Relaxed structures from a DFT study of the coincidence interface of C54 TiSi2(001) with N-terminated TiN(111)

They can include metastable forms and reference structures, such as a clean host or a free molecule. Learned potentials proposed many of the starting structures, and made any amorphous part.

A slab (N76Si80Ti97), relaxed in r2SCAN with the first 59 atoms held:
253
Lattice="11.873 4.1324 0 2.3153 12.3972 0 0 0 32.8278" pbc="T T F"
Ti 1.578 0.713 14.334
Ti 7.681 5.336 14.326
Ti 9.275 7.725 14.329
Ti 6.421 7.929 14.317
Ti 3.5 8.15 14.317
Ti 5.175 10.5 14.293
Ti 6.746 12.921 14.26
Ti 6.043 2.951 14.353
Ti 3.167 3.127 14.382
Ti 10.599 5.1 14.378
Ti 4.798 5.538 14.361
Ti 1.856 5.755 14.428
Ti 12.162 7.48 14.361
Ti 10.864 10.109 14.391
Ti 7.993 10.312 14.36
Ti 2.295 10.737 14.42
Ti 12.488 12.507 14.426
Ti 9.603 12.75 14.394
Ti 11.27 15.127 14.379
N 4.554 2.164 15.401
N 10.671 6.753 15.425
N 7.794 7.007 15.407
N 2.052 7.411 15.438
N 1.678 2.338 15.456
N 6.182 4.607 15.516
N 6.521 9.55 15.479
N 5.36 12.186 15.513
N 9.073 4.479 15.637
N 9.327 9.389 15.625
N 3.772 9.729 15.592
N 10.901 11.841 15.561
N 8.017 12.063 15.579
N 2.46 12.356 15.617
N 9.78 14.42 15.569
N 12.162 9.112 15.667
N 12.675 14.261 15.678
N 3.288 4.793 16.03
N 4.884 7.175 15.998
Ti 4.228 11.303 16.94
Si 6.691 12.444 16.861
Si 4.202 8.616 16.957
Ti 9.151 11.1 16.976
Si 9.044 5.598 17.11
Ti 6.818 7.095 17.133
Ti 11.35 15.359 17.123
Si 1.913 1.937 17.188
Ti 4.386 2.995 17.161
Si 6.701 4.378 17.218
Si 4.327 5.831 17.16
Ti 11.506 7.205 17.182
Si 9.211 8.439 17.192
Si 6.61 9.917 17.206
Si 9.079 14.273 17.202
Si 11.72 4.642 17.264
Ti 1.909 7.104 17.335
Si 11.635 9.757 17.294
Si 11.436 12.152 17.255
Si 13.279 13.705 17.257
Si 2.072 4.324 17.392
Si 7.763 7.103 6.453
Si 9.358 9.13 6.479
Si 3.521 9.694 6.539
Si 7.376 10.737 6.789
Si 5.652 8.472 6.856
Si 3.897 12.172 6.867
Ti 6.022 3.003 7.026
Ti 3.169 3.188 6.999
Ti 4.956 5.636 7.016
Ti 1.887 5.8 7.037
Ti 12.144 7.557 7.036
Ti 9.632 12.597 7.031
Ti 12.62 12.637 7.049
Ti 10.639 5.028 7.09
Si 11.33 15.023 7.164
N 4.562 2.246 8.05
N 9.124 4.241 8.05
N 6.542 9.595 8
N 8.106 11.877 8.048
N 9.8 14.398 8.012
N 1.688 2.487 8.1
N 6.192 4.604 8.106
N 3.33 4.894 8.052
N 10.719 6.713 8.086
N 4.98 7.287 8.117
N 1.982 7.43 8.142
N 12.309 9.157 8.115
N 11.041 11.79 8.066
N 5.15 12.207 8.136
N 2.455 12.401 8.071
N 7.807 6.975 8.215
N 9.4 9.33 8.229
N 12.589 14.186 8.192
N 3.62 9.779 8.3
Ti 3.08 1.508 9.272
Ti 9.221 6.028 9.287
Ti 3.372 6.529 9.315
Ti 10.814 8.392 9.327
Ti 12.318 10.841 9.344
Ti 9.559 11.015 9.343
Ti 6.592 11.309 9.318
Ti 8.209 13.641 9.281
Ti 7.55 3.668 9.353
Ti 4.644 3.934 9.379
Ti 1.858 4.137 9.396
Ti 12.135 5.84 9.382
Ti 6.33 6.235 9.375
Ti 7.941 8.626 9.381
Ti 5.004 8.878 9.429
Ti 2.121 9.055 9.391
Ti 3.724 11.481 9.402
Ti 11.057 13.418 9.431
Ti 12.796 15.79 9.463
N 1.58 0.76 10.621
N 6.054 2.932 10.584
N 3.179 3.152 10.622
N 10.586 5.096 10.606
N 7.703 5.299 10.602
N 4.784 5.557 10.618
N 1.904 5.781 10.632
N 12.192 7.511 10.619
N 9.299 7.686 10.597
N 6.411 7.92 10.608
N 3.514 8.141 10.638
N 10.891 10.082 10.633
N 8.004 10.317 10.571
N 5.138 10.541 10.615
N 12.49 12.484 10.645
N 9.606 12.702 10.616
N 6.74 12.942 10.571
N 11.259 15.104 10.64
N 2.262 10.728 10.669
Ti 4.565 2.22 11.826
Ti 7.773 6.963 11.838
Ti 9.393 9.387 11.849
Ti 8.144 11.972 11.814
Ti 5.244 12.202 11.821
Ti 1.677 2.429 11.867
Ti 9.072 4.373 11.865
Ti 6.182 4.585 11.905
Ti 3.307 4.82 11.898
Ti 10.668 6.755 11.857
Ti 4.913 7.184 11.86
Ti 2.024 7.393 11.931
Ti 12.277 9.158 11.894
Ti 6.524 9.582 11.862
Ti 3.632 9.818 11.884
Ti 11.014 11.766 11.929
Ti 2.372 12.415 11.913
Ti 12.636 14.151 11.903
Ti 9.769 14.386 11.861
N 6.644 11.253 13.04
N 3.064 1.493 13.07
N 7.575 3.643 13.111
N 4.668 3.876 13.119
N 1.796 4.096 13.129
N 12.068 5.821 13.106
N 9.186 6.038 13.108
N 6.272 6.245 13.109
N 10.781 8.45 13.106
N 7.893 8.643 13.077
N 5.024 8.844 13.074
N 2.128 9.078 13.147
N 9.494 11.053 13.135
N 3.771 11.463 13.12
N 11.123 13.446 13.149
N 8.257 13.67 13.067
N 12.768 15.818 13.144
N 3.399 6.463 13.15
N 12.388 10.825 13.163
Ti 3.099 9.151 19.199
Si 7.856 11.881 19.214
Ti 5.548 13.331 19.184
Ti 10.24 13.276 19.248
Si 7.866 3.645 19.348
Ti 10.288 5.047 19.275
Ti 5.537 5.084 19.296
Si 5.495 7.805 19.316
Ti 7.893 9.152 19.253
Si 5.53 10.656 19.285
Si 3.074 11.863 19.274
Si 12.651 14.774 19.324
Si 5.574 2.345 19.375
Si 0.864 2.351 19.429
Si 3.192 3.667 19.392
Si 3.238 6.424 19.358
Si 7.991 6.47 19.373
Si 10.253 7.76 19.395
Si 10.288 10.5 19.36
Ti 12.711 9.168 19.46
Si 12.578 11.838 19.493
Si 3.205 2.286 21.442
Si 10.228 3.674 21.448
Si 3.133 7.791 21.448
Ti 5.523 9.209 21.431
Si 3.198 10.572 21.416
Si 7.941 10.574 21.39
Si 5.456 11.936 21.394
Si 10.252 11.885 21.444
Ti 7.901 13.279 21.403
Si 10.273 14.69 21.427
Ti 0.806 0.883 21.465
Si 5.486 3.666 21.47
Ti 7.889 5.038 21.489
Ti 3.166 5.059 21.491
Si 10.313 6.443 21.467
Si 5.583 6.484 21.478
Si 7.876 7.785 21.474
Ti 12.637 13.339 21.46
Si 0.758 3.61 21.565
Ti 10.312 9.154 21.551
Si 12.728 10.579 21.562
Si 11.386 5.582 23.539
Si 2.079 8.671 23.541
Ti 6.707 11.255 23.527
Si 6.634 13.841 23.484
Ti 6.719 2.943 23.567
Ti 2.048 2.99 23.649
Si 9.116 4.372 23.614
Si 4.393 4.504 23.617
Si 1.955 5.616 23.624
Ti 4.364 7.166 23.65
Si 6.726 8.55 23.608
Si 4.295 9.867 23.609
Si 9.054 9.873 23.617
Ti 11.458 11.229 23.63
Si 9.117 12.638 23.601
Si 11.399 13.963 23.591
Ti 13.794 15.369 23.556
Si 6.657 5.658 23.683
Ti 9.089 7.101 23.654
Si 4.361 12.693 23.651
Si 11.596 8.557 23.761
Si 4.514 2.901 25.386
Si 1.92 7.226 25.447
Si 10.918 6.806 25.539
Ti 6.68 7.122 25.748
Si 9.111 13.917 25.743
Ti 11.377 15.341 25.737
Si 11.494 4.208 25.824
Si 8.79 5.572 25.783
Si 8.908 8.646 25.776
Si 4.561 8.744 25.827
Si 6.701 9.916 25.753
Si 1.896 10.017 25.826
Ti 9.144 11.229 25.774
Ti 4.318 11.335 25.773
Si 11.333 12.728 25.754
Si 2.27 1.654 25.867
Si 6.692 4.253 25.889
Si 6.778 12.326 25.86
Si 1.053 3.812 25.988
Si 11.578 10.175 26.014
Si 4.086 6.41 26.193

A slab (N76Si80Ti97, net moment 4.4 μB), relaxed in r2SCAN with the first 59 atoms held:
253
Lattice="11.873 4.1324 0 2.3153 12.3972 0 0 0 32.8278" pbc="T T F"
Ti 1.578 0.713 14.334
Ti 7.681 5.336 14.326
Ti 9.275 7.725 14.329
Ti 6.421 7.929 14.317
Ti 3.5 8.15 14.317
Ti 5.175 10.5 14.293
Ti 6.746 12.921 14.26
Ti 6.043 2.951 14.353
Ti 3.167 3.127 14.382
Ti 10.599 5.1 14.378
Ti 4.798 5.538 14.361
Ti 1.856 5.755 14.428
Ti 12.162 7.48 14.361
Ti 10.864 10.109 14.391
Ti 7.993 10.312 14.36
Ti 2.295 10.737 14.42
Ti 12.488 12.507 14.426
Ti 9.603 12.75 14.394
Ti 11.27 15.127 14.379
N 4.554 2.164 15.401
N 10.671 6.753 15.425
N 7.794 7.007 15.407
N 2.052 7.411 15.438
N 1.678 2.338 15.456
N 6.182 4.607 15.516
N 6.521 9.55 15.479
N 5.36 12.186 15.513
N 9.073 4.479 15.637
N 9.327 9.389 15.625
N 3.772 9.729 15.592
N 10.901 11.841 15.561
N 8.017 12.063 15.579
N 2.46 12.356 15.617
N 9.78 14.42 15.569
N 12.162 9.112 15.667
N 12.675 14.261 15.678
N 3.288 4.793 16.03
N 4.884 7.175 15.998
Ti 4.228 11.303 16.94
Si 6.691 12.444 16.861
Si 4.202 8.616 16.957
Ti 9.151 11.1 16.976
Si 9.044 5.598 17.11
Ti 6.818 7.095 17.133
Ti 11.35 15.359 17.123
Si 1.913 1.937 17.188
Ti 4.386 2.995 17.161
Si 6.701 4.378 17.218
Si 4.327 5.831 17.16
Ti 11.506 7.205 17.182
Si 9.211 8.439 17.192
Si 6.61 9.917 17.206
Si 9.079 14.273 17.202
Si 11.72 4.642 17.264
Ti 1.909 7.104 17.335
Si 11.635 9.757 17.294
Si 11.436 12.152 17.255
Si 13.279 13.705 17.257
Si 2.072 4.324 17.392
Si 7.743 7.081 6.464
Si 9.391 9.045 6.473
Si 3.513 9.695 6.541
Si 7.446 10.663 6.826
Si 5.646 8.462 6.858
Si 3.9 12.169 6.872
Ti 6.014 2.98 7.004
Ti 3.161 3.172 6.998
Ti 4.962 5.627 7.012
Ti 1.872 5.806 7.019
Ti 12.131 7.547 7.026
Ti 9.643 12.634 7.022
Ti 12.621 12.601 7.04
Ti 10.626 5.032 7.078
Si 11.383 15.086 7.154
N 3.331 4.886 8.046
N 6.539 9.586 8.008
N 8.104 11.874 8.029
N 9.828 14.417 8.003
N 4.556 2.244 8.062
N 1.683 2.482 8.102
N 9.113 4.272 8.1
N 6.185 4.607 8.112
N 10.715 6.712 8.1
N 4.977 7.281 8.117
N 1.984 7.429 8.147
N 12.305 9.158 8.111
N 11.041 11.8 8.062
N 5.148 12.208 8.142
N 2.453 12.408 8.069
N 7.803 6.972 8.229
N 9.391 9.327 8.22
N 12.591 14.193 8.177
N 3.627 9.78 8.303
Ti 3.075 1.507 9.277
Ti 7.549 3.677 9.346
Ti 9.221 6.031 9.296
Ti 3.373 6.521 9.309
Ti 10.814 8.398 9.328
Ti 12.319 10.835 9.347
Ti 9.564 11.019 9.333
Ti 6.59 11.314 9.312
Ti 8.211 13.636 9.279
Ti 4.643 3.93 9.38
Ti 1.856 4.136 9.387
Ti 12.133 5.841 9.382
Ti 6.332 6.235 9.384
Ti 7.939 8.627 9.391
Ti 5.002 8.879 9.433
Ti 2.122 9.06 9.39
Ti 3.724 11.484 9.402
Ti 11.071 13.427 9.431
Ti 12.802 15.783 9.458
N 1.579 0.759 10.623
N 6.055 2.93 10.582
N 3.177 3.153 10.622
N 10.589 5.097 10.609
N 7.702 5.3 10.608
N 4.783 5.554 10.618
N 1.903 5.778 10.63
N 12.191 7.513 10.618
N 9.299 7.689 10.603
N 6.411 7.919 10.611
N 3.512 8.137 10.635
N 10.89 10.084 10.634
N 8.003 10.319 10.568
N 5.138 10.54 10.615
N 12.491 12.485 10.642
N 9.607 12.703 10.607
N 6.741 12.942 10.568
N 11.26 15.106 10.638
N 2.263 10.728 10.67
Ti 4.565 2.219 11.825
Ti 7.772 6.964 11.843
Ti 9.393 9.389 11.847
Ti 8.145 11.972 11.809
Ti 5.246 12.199 11.82
Ti 1.677 2.43 11.867
Ti 9.072 4.372 11.863
Ti 6.179 4.583 11.907
Ti 3.305 4.82 11.897
Ti 10.667 6.76 11.862
Ti 4.911 7.183 11.86
Ti 2.022 7.396 11.929
Ti 12.277 9.16 11.892
Ti 6.522 9.58 11.862
Ti 3.631 9.817 11.883
Ti 11.01 11.771 11.922
Ti 2.373 12.414 11.913
Ti 12.636 14.152 11.905
Ti 9.768 14.385 11.857
N 6.645 11.252 13.04
N 3.063 1.492 13.069
N 7.574 3.642 13.11
N 4.667 3.875 13.119
N 1.794 4.098 13.13
N 12.068 5.82 13.106
N 9.186 6.037 13.11
N 6.272 6.245 13.11
N 3.397 6.464 13.15
N 10.781 8.452 13.106
N 7.894 8.645 13.078
N 5.023 8.844 13.075
N 2.128 9.078 13.148
N 9.494 11.054 13.135
N 3.772 11.463 13.12
N 11.122 13.447 13.148
N 8.257 13.669 13.066
N 12.768 15.818 13.145
N 12.386 10.827 13.161
Ti 3.098 9.15 19.199
Si 7.855 11.879 19.214
Ti 5.547 13.329 19.184
Ti 10.238 13.274 19.247
Si 7.865 3.644 19.348
Ti 10.287 5.046 19.275
Ti 5.536 5.082 19.296
Si 5.494 7.803 19.316
Ti 7.891 9.15 19.253
Si 5.529 10.654 19.285
Si 3.072 11.862 19.274
Si 12.65 14.773 19.324
Si 0.863 2.349 19.429
Si 5.574 2.342 19.374
Si 3.191 3.666 19.392
Si 3.237 6.423 19.358
Si 7.99 6.468 19.373
Si 10.252 7.758 19.395
Si 10.287 10.498 19.36
Ti 12.709 9.166 19.46
Si 12.577 11.836 19.493
Si 3.203 2.284 21.442
Si 10.226 3.673 21.449
Si 3.131 7.788 21.448
Ti 5.52 9.208 21.431
Si 3.195 10.57 21.416
Si 7.938 10.571 21.391
Si 5.454 11.935 21.394
Si 10.25 11.882 21.445
Ti 7.899 13.277 21.403
Si 10.272 14.688 21.426
Ti 0.802 0.881 21.466
Si 5.483 3.664 21.468
Ti 7.886 5.036 21.49
Ti 3.163 5.057 21.49
Si 10.311 6.44 21.468
Si 5.581 6.482 21.478
Si 7.874 7.784 21.474
Ti 12.634 13.337 21.459
Si 0.755 3.608 21.566
Ti 10.31 9.151 21.553
Si 12.725 10.577 21.562
Si 11.382 5.583 23.543
Si 2.077 8.669 23.541
Ti 6.704 11.253 23.527
Si 6.632 13.838 23.484
Ti 6.717 2.94 23.563
Ti 2.048 2.989 23.648
Si 9.113 4.37 23.615
Si 4.39 4.499 23.615
Si 1.952 5.615 23.623
Si 6.722 8.547 23.608
Si 4.293 9.865 23.61
Si 9.05 9.871 23.617
Ti 11.455 11.226 23.63
Si 9.115 12.636 23.602
Si 11.397 13.961 23.59
Ti 13.791 15.368 23.557
Si 6.654 5.653 23.685
Ti 9.085 7.098 23.655
Ti 4.361 7.164 23.651
Si 4.358 12.692 23.651
Si 11.593 8.55 23.764
Si 4.51 2.898 25.386
Si 1.915 7.225 25.446
Si 10.903 6.801 25.549
Ti 6.671 7.118 25.747
Si 9.103 13.92 25.745
Ti 11.372 15.339 25.738
Si 11.49 4.207 25.824
Si 8.78 5.57 25.787
Si 8.901 8.643 25.774
Si 4.553 8.744 25.83
Si 6.694 9.914 25.754
Si 1.892 10.015 25.826
Ti 9.139 11.226 25.774
Ti 4.314 11.334 25.774
Si 11.325 12.726 25.753
Si 2.257 1.65 25.864
Si 6.688 4.241 25.89
Si 6.774 12.326 25.859
Si 1.04 3.81 25.983
Si 11.574 10.176 26.016
Si 4.077 6.411 26.196

A slab (N76Si84Ti99), relaxed in r2SCAN with the first 59 atoms held:
259
Lattice="11.873 4.1324 0 2.3153 12.3972 0 0 0 33.08" pbc="T T F"
Ti 5.175 10.5 13.028
Ti 6.746 12.921 12.994
Ti 1.578 0.713 13.068
Ti 6.043 2.951 13.088
Ti 3.167 3.127 13.116
Ti 10.599 5.1 13.113
Ti 7.681 5.336 13.061
Ti 4.798 5.538 13.096
Ti 12.162 7.48 13.095
Ti 9.275 7.725 13.063
Ti 6.421 7.929 13.051
Ti 3.5 8.15 13.051
Ti 10.864 10.109 13.125
Ti 7.993 10.312 13.095
Ti 9.603 12.75 13.129
Ti 11.27 15.127 13.114
Ti 1.856 5.755 13.162
Ti 2.295 10.737 13.154
Ti 12.488 12.507 13.161
N 4.554 2.164 14.135
N 7.794 7.007 14.141
N 1.678 2.338 14.191
N 10.671 6.753 14.16
N 2.052 7.411 14.173
N 6.521 9.55 14.213
N 5.36 12.186 14.248
N 6.182 4.607 14.251
N 3.772 9.729 14.326
N 10.901 11.841 14.296
N 8.017 12.063 14.314
N 9.78 14.42 14.304
N 9.073 4.479 14.372
N 12.162 9.112 14.401
N 9.327 9.389 14.36
N 2.46 12.356 14.351
N 12.675 14.261 14.412
N 4.884 7.175 14.733
N 3.288 4.793 14.764
Si 6.691 12.444 15.596
Si 4.202 8.616 15.691
Ti 9.151 11.1 15.711
Ti 4.228 11.303 15.675
Si 9.044 5.598 15.844
Si 1.913 1.937 15.922
Ti 4.386 2.995 15.896
Si 4.327 5.831 15.894
Ti 6.818 7.095 15.867
Ti 11.506 7.205 15.917
Si 9.211 8.439 15.926
Si 6.61 9.917 15.941
Si 9.079 14.273 15.936
Ti 11.35 15.359 15.857
Si 6.701 4.378 15.952
Si 11.72 4.642 15.998
Si 11.635 9.757 16.029
Si 11.436 12.152 15.99
Si 13.279 13.705 15.991
Si 2.072 4.324 16.127
Ti 1.909 7.104 16.069
N 6.521 9.591 7.049
N 5.254 12.208 7.046
N 0.057 0.026 7.065
N 4.558 2.206 7.058
N 1.672 2.425 7.065
N 9.057 4.37 7.068
N 6.172 4.59 7.069
N 3.288 4.813 7.076
N 10.67 6.77 7.067
N 7.788 6.982 7.058
N 4.9 7.196 7.063
N 2.019 7.417 7.088
N 12.283 9.168 7.084
N 9.408 9.379 7.064
N 3.632 9.807 7.063
N 11.026 11.769 7.085
N 8.145 11.99 7.055
N 12.634 14.158 7.082
N 9.763 14.379 7.072
Ti 3.053 1.476 7.877
Ti 7.549 3.651 7.896
Ti 4.666 3.87 7.897
Ti 1.787 4.086 7.907
Ti 12.047 5.822 7.895
Ti 9.166 6.039 7.888
Ti 6.284 6.261 7.887
Ti 3.4 6.478 7.909
Ti 10.782 8.431 7.9
Ti 7.902 8.651 7.878
Ti 5.017 8.867 7.879
Ti 2.137 9.083 7.916
Ti 12.395 10.826 7.929
Ti 9.516 11.044 7.893
Ti 6.635 11.262 7.864
Ti 3.754 11.476 7.878
Ti 11.133 13.433 7.914
Ti 8.251 13.658 7.883
Ti 12.748 15.825 7.9
N 1.559 0.751 9.42
N 6.064 2.924 9.422
N 3.171 3.153 9.427
N 10.56 5.099 9.431
N 7.687 5.311 9.425
N 4.787 5.532 9.44
N 12.167 7.501 9.431
N 9.287 7.711 9.427
N 6.401 7.916 9.412
N 3.519 8.138 9.432
N 8.028 10.32 9.413
N 5.136 10.54 9.403
N 2.256 10.748 9.435
N 9.646 12.714 9.437
N 6.759 12.937 9.412
N 11.266 15.103 9.446
N 1.904 5.752 9.452
N 10.9 10.106 9.457
N 12.513 12.495 9.458
Ti 5.25 12.2 10.531
Ti 4.562 2.234 10.566
Ti 1.672 2.424 10.588
Ti 9.067 4.371 10.579
Ti 6.176 4.596 10.616
Ti 3.295 4.817 10.614
Ti 10.678 6.762 10.583
Ti 7.778 6.969 10.57
Ti 4.897 7.193 10.569
Ti 2.023 7.402 10.641
Ti 12.288 9.165 10.611
Ti 9.405 9.375 10.576
Ti 6.517 9.589 10.564
Ti 3.638 9.8 10.582
Ti 11.027 11.773 10.637
Ti 8.146 11.987 10.554
Ti 2.379 12.409 10.605
Ti 12.652 14.152 10.613
Ti 9.765 14.391 10.582
N 3.059 1.486 11.805
N 7.57 3.651 11.844
N 12.067 5.813 11.836
N 9.186 6.041 11.84
N 6.273 6.253 11.838
N 10.785 8.45 11.843
N 7.893 8.651 11.814
N 5.026 8.847 11.801
N 6.645 11.252 11.774
N 3.772 11.46 11.841
N 8.259 13.67 11.809
N 4.665 3.882 11.854
N 1.794 4.089 11.866
N 3.396 6.465 11.873
N 2.134 9.081 11.874
N 12.389 10.828 11.899
N 9.499 11.059 11.869
N 11.13 13.45 11.878
N 12.773 15.82 11.873
Ti 3.1 9.151 17.943
Ti 5.548 13.33 17.928
Ti 10.285 5.038 18.015
Ti 5.537 5.077 18.028
Si 5.503 7.812 18.031
Ti 7.895 9.163 17.982
Si 5.531 10.658 18.02
Si 3.077 11.863 18.017
Si 7.857 11.89 17.953
Ti 10.239 13.28 17.982
Si 5.573 2.326 18.112
Si 7.863 3.63 18.078
Si 3.194 3.674 18.135
Si 3.226 6.421 18.101
Si 7.985 6.465 18.09
Si 10.264 7.753 18.124
Si 10.285 10.518 18.073
Si 12.647 14.759 18.071
Si 0.853 2.343 18.156
Ti 12.708 9.174 18.186
Si 12.582 11.848 18.235
Si 7.937 10.58 20.136
Si 5.459 11.926 20.144
Ti 0.805 0.872 20.199
Si 3.198 2.263 20.18
Si 5.52 3.659 20.189
Si 10.248 3.667 20.206
Ti 7.924 5.036 20.199
Ti 3.168 5.061 20.237
Si 10.316 6.417 20.2
Si 5.575 6.469 20.172
Si 3.119 7.814 20.187
Si 7.888 7.799 20.178
Ti 5.519 9.201 20.159
Ti 10.283 9.175 20.238
Si 3.193 10.555 20.175
Si 10.223 11.902 20.188
Ti 7.88 13.281 20.172
Ti 12.63 13.332 20.227
Si 10.287 14.681 20.179
Si 0.774 3.631 20.257
Si 12.692 10.563 20.289
Si 4.338 1.57 22.285
Ti 2 2.968 22.344
Ti 6.738 2.971 22.312
Si 4.401 4.363 22.313
Si 9.145 4.362 22.343
Si 6.692 5.726 22.291
Si 11.455 5.717 22.306
Ti 4.353 7.117 22.315
Ti 9.102 7.117 22.322
Si 2.005 8.488 22.337
Si 6.756 8.518 22.278
Si 11.512 8.507 22.338
Si 4.29 9.851 22.327
Ti 6.701 11.242 22.289
Si 4.358 12.617 22.347
Si 9.112 12.637 22.34
Si 11.386 13.988 22.342
Ti 13.816 15.365 22.306
Si 1.952 5.724 22.391
Si 9.039 9.869 22.352
Ti 11.448 11.252 22.352
Ti 4.335 2.956 24.423
Si 6.743 4.396 24.432
Si 11.46 4.383 24.428
Si 4.347 5.69 24.438
Ti 6.745 7.126 24.412
Ti 11.481 7.104 24.438
Si 6.735 9.845 24.422
Si 1.92 9.857 24.449
Si 6.671 12.635 24.427
Si 1.908 1.591 24.477
Si 2.046 4.352 24.499
Si 9.041 5.731 24.465
Ti 1.986 7.128 24.546
Si 4.419 8.477 24.459
Si 9.176 8.491 24.466
Si 11.505 9.83 24.461
Ti 4.308 11.229 24.544
Si 11.472 12.643 24.471
Si 8.978 14.011 24.467
Ti 11.414 15.366 24.523
Ti 9.095 11.253 24.551
Si 7.727 3.66 26.548
Ti 3.208 9.184 26.531
Si 5.468 2.333 26.638
Si 3.224 3.567 26.634
Ti 5.553 5.045 26.62
Ti 10.2 5.025 26.584
Si 3.37 6.412 26.558
Si 7.895 6.512 26.6
Si 10.355 7.722 26.647
Si 5.6 7.76 26.624
Ti 8.001 9.207 26.57
Ti 12.754 9.187 26.614
Si 5.726 10.418 26.568
Si 10.483 10.412 26.596
Si 12.457 12.02 26.625
Si 2.911 12.075 26.573
Si 7.679 12.053 26.572
Ti 5.401 13.268 26.571
Ti 10.182 13.308 26.554
Si 12.804 14.616 26.614
Si 0.714 2.359 26.656
